Relaxed crystal structures

TmAgTe2 (P3m1), relaxed in r2SCAN:
{"group": "P3m1", "cell": {"a": 4.422, "c": 7.366}, "sites": [["Tm", "1a", 0, 0, 0], ["Te", "1b", "1/3", "2/3", 0.2171], ["Ag", "1b", "1/3", "2/3", 0.5891], ["Te", "1c", "2/3", "1/3", 0.7588]]}
